Relaxed crystal structures

LiPrMo2O8 (P2/c), relaxed in r2SCANh:
{"group": "P2/c", "cell": {"a": 5.005, "b": 5.988, "c": 10.997, "beta": 111.33}, "sites": [["Li", "2e", 0, 0.299, 0.25], ["Pr", "2f", 0.5, 0.7893, 0.25], ["Mo", "4g", 0.2641, 0.3182, 0.0289], ["O", "4g", 0.1217, 0.397, 0.5939], ["O", "4g", 0.2084, 0.1396, 0.1431], ["O", "4g", 0.3017, 0.1348, 0.9122], ["O", "4g", 0.3809, 0.4279, 0.3808]]}

Li3Pr4CuMo8O32 (C2), relaxed in r2SCANh:
{"group": "C2", "cell": {"a": 9.991, "b": 12.012, "c": 11.025, "beta": 111.55}, "sites": [["Cu", "2a", 0, 0.1308, 0], ["Li", "2a", 0, 0.6496, 0], ["Li", "2b", 0, 0.8489, 0.5], ["Li", "2b", 0, 0.3502, 0.5], ["Pr", "4c", 0.2498, 0.3967, -0.0014], ["Pr", "4c", 0.2482, 0.6051, 0.5019], ["Mo", "4c", 0.1351, 0.1613, 0.7761], ["Mo", "4c", 0.6335, 0.1587, 0.779], ["Mo", "4c", 0.1297, 0.8411, 0.2782], ["Mo", "4c", 0.6312, 0.8406, 0.2798], ["O", "4c", 0.0598, 0.1985, 0.3452], ["O", "4c", 0.5611, 0.1986, 0.3434], ["O", "4c", 0.0655, 0.8021, 0.8424], ["O", "4c", 0.564, 0.8057, 0.8384], ["O", "4c", 0.1069, 0.0719, 0.8916], ["O", "4c", 0.6049, 0.0712, 0.8941], ["O", "4c", 0.1032, 0.9299, 0.3929], ["O", "4c", 0.607, 0.9301, 0.3949], ["O", "4c", 0.1543, 0.0685, 0.6613], ["O", "4c", 0.6488, 0.0653, 0.6625], ["O", "4c", 0.1455, 0.9326, 0.1601], ["O", "4c", 0.6522, 0.93, 0.1628], ["O", "4c", 0.1855, 0.2097, 0.1309], ["O", "4c", 0.6869, 0.2153, 0.1306], ["O", "4c", 0.1911, 0.7827, 0.6308], ["O", "4c", 0.691, 0.7873, 0.6328]]}

Li4Pr4OsMo7O32 (P1), relaxed in r2SCANh:
{"group": "P1", "cell": {"a": 7.851, "b": 7.744, "c": 10.981, "alpha": 102.4, "beta": 104.61, "gamma": 100.04}, "sites": [["Li", "1a", 0.8505, 0.1495, 0], ["Li", "1a", 0.3523, 0.6442, 0.0141], ["Li", "1a", 0.1447, 0.8404, 0.5143], ["Li", "1a", 0.6405, 0.3404, 0.5138], ["Pr", "1a", 0.8464, 0.6333, 0.013], ["Pr", "1a", 0.3388, 0.139, 0.01], ["Pr", "1a", 0.6416, 0.8512, 0.5098], ["Pr", "1a", 0.1389, 0.3465, 0.5142], ["Os", "1a", 0.964, 0.2921, 0.7781], ["Mo", "1a", 0.4694, 0.7836, 0.786], ["Mo", "1a", 0.7015, 0.0207, 0.2279], ["Mo", "1a", 0.2013, 0.5201, 0.2334], ["Mo", "1a", 0.2829, 0.9674, 0.2931], ["Mo", "1a", 0.7828, 0.4666, 0.2927], ["Mo", "1a", 0.027, 0.7034, 0.7394], ["Mo", "1a", 0.5244, 0.203, 0.7385], ["O", "1a", 0.8567, 0.2517, 0.3543], ["O", "1a", 0.3554, 0.7511, 0.3578], ["O", "1a", 0.7368, 0.1369, 0.6643], ["O", "1a", 0.2378, 0.6325, 0.6669], ["O", "1a", 0.2538, 0.8557, 0.8549], ["O", "1a", 0.7595, 0.3495, 0.859], ["O", "1a", 0.1294, 0.7366, 0.169], ["O", "1a", 0.626, 0.2362, 0.1681], ["O", "1a", 0.0318, 0.1686, 0.8986], ["O", "1a", 0.5296, 0.6672, 0.9042], ["O", "1a", 0.8177, 0.9595, 0.116], ["O", "1a", 0.3186, 0.4612, 0.1212], ["O", "1a", 0.1671, 0.0272, 0.406], ["O", "1a", 0.6678, 0.5276, 0.4063], ["O", "1a", 0.957, 0.8094, 0.6168], ["O", "1a", 0.4625, 0.3219, 0.6219], ["O", "1a", 0.0902, 0.1993, 0.6766], ["O", "1a", 0.5834, 0.7122, 0.6745], ["O", "1a", 0.7753, 0.9102, 0.3481], ["O", "1a", 0.2733, 0.4072, 0.3517], ["O", "1a", 0.2102, 0.0799, 0.1747], ["O", "1a", 0.7087, 0.5782, 0.1734], ["O", "1a", 0.9105, 0.7739, 0.8491], ["O", "1a", 0.4194, 0.2823, 0.8542], ["O", "1a", 0.9691, 0.4001, 0.1414], ["O", "1a", 0.4687, 0.8988, 0.1403], ["O", "1a", 0.591, 0.0161, 0.8775], ["O", "1a", 0.0904, 0.522, 0.8798], ["O", "1a", 0.4015, 0.9709, 0.6441], ["O", "1a", 0.9066, 0.4597, 0.6471], ["O", "1a", 0.0153, 0.5882, 0.3814], ["O", "1a", 0.5153, 0.087, 0.3831]]}

Li3Pr4ScMo8O32 (C2), relaxed in r2SCANh:
{"group": "C2", "cell": {"a": 10.027, "b": 11.993, "c": 11.004, "beta": 112.26}, "sites": [["Li", "2a", 0, 0, 0], ["Li", "2a", 0, 0.4963, 0], ["Li", "2b", 0, 0.2859, 0.5], ["Pr", "4c", 0.2197, 0.7316, 0.0038], ["Pr", "4c", 0.2426, 0.5343, 0.4955], ["Sc", "2b", 0, 0.8106, 0.5], ["Mo", "4c", 0.1166, 0.2964, 0.263], ["Mo", "4c", 0.1244, 0.8012, 0.2758], ["Mo", "4c", 0.145, 0.4726, 0.7751], ["Mo", "4c", 0.1449, 0.9825, 0.7729], ["O", "4c", 0.046, 0.4375, 0.3411], ["O", "4c", 0.0475, 0.9336, 0.3693], ["O", "4c", 0.0781, 0.3246, 0.8458], ["O", "4c", 0.0809, 0.8428, 0.832], ["O", "4c", 0.1001, 0.7103, 0.4076], ["O", "4c", 0.101, 0.6995, 0.1488], ["O", "4c", 0.1031, 0.2038, 0.3789], ["O", "4c", 0.1079, 0.0676, 0.8863], ["O", "4c", 0.1222, 0.5515, 0.8988], ["O", "4c", 0.1522, 0.0816, 0.6564], ["O", "4c", 0.1539, 0.2161, 0.1488], ["O", "4c", 0.169, 0.5747, 0.6729], ["O", "4c", 0.1712, 0.4414, 0.1418], ["O", "4c", 0.1735, 0.9129, 0.1337], ["O", "4c", 0.195, 0.357, 0.6246], ["O", "4c", 0.2033, 0.8599, 0.6323]]}

Li3Pr4InMo8O32 (C2), relaxed in r2SCANh:
{"group": "C2", "cell": {"a": 10.117, "b": 11.847, "c": 10.992, "beta": 111.35}, "sites": [["In", "2a", 0, 0.162, 0], ["Li", "2a", 0, 0.6541, 0], ["Li", "2b", 0, 0.8615, 0.5], ["Li", "2b", 0, 0.3588, 0.5], ["Pr", "4c", 0.2523, 0.395, 0.003], ["Pr", "4c", 0.2636, 0.6018, 0.498], ["Mo", "4c", 0.135, 0.1631, 0.7726], ["Mo", "4c", 0.618, 0.1565, 0.7656], ["Mo", "4c", 0.1361, 0.8414, 0.271], ["Mo", "4c", 0.6398, 0.84, 0.2769], ["O", "4c", 0.068, 0.2009, 0.3369], ["O", "4c", 0.5696, 0.1923, 0.3443], ["O", "4c", 0.0521, 0.8033, 0.8411], ["O", "4c", 0.5482, 0.7937, 0.8651], ["O", "4c", 0.1086, 0.0689, 0.902], ["O", "4c", 0.5985, 0.0671, 0.883], ["O", "4c", 0.1145, 0.9236, 0.3939], ["O", "4c", 0.6052, 0.9288, 0.3897], ["O", "4c", 0.1267, 0.0605, 0.6515], ["O", "4c", 0.6487, 0.0674, 0.6533], ["O", "4c", 0.1587, 0.9423, 0.1647], ["O", "4c", 0.6535, 0.9381, 0.1619], ["O", "4c", 0.2033, 0.2177, 0.1357], ["O", "4c", 0.6901, 0.2225, 0.1236], ["O", "4c", 0.1812, 0.7918, 0.6331], ["O", "4c", 0.6858, 0.7807, 0.6376]]}
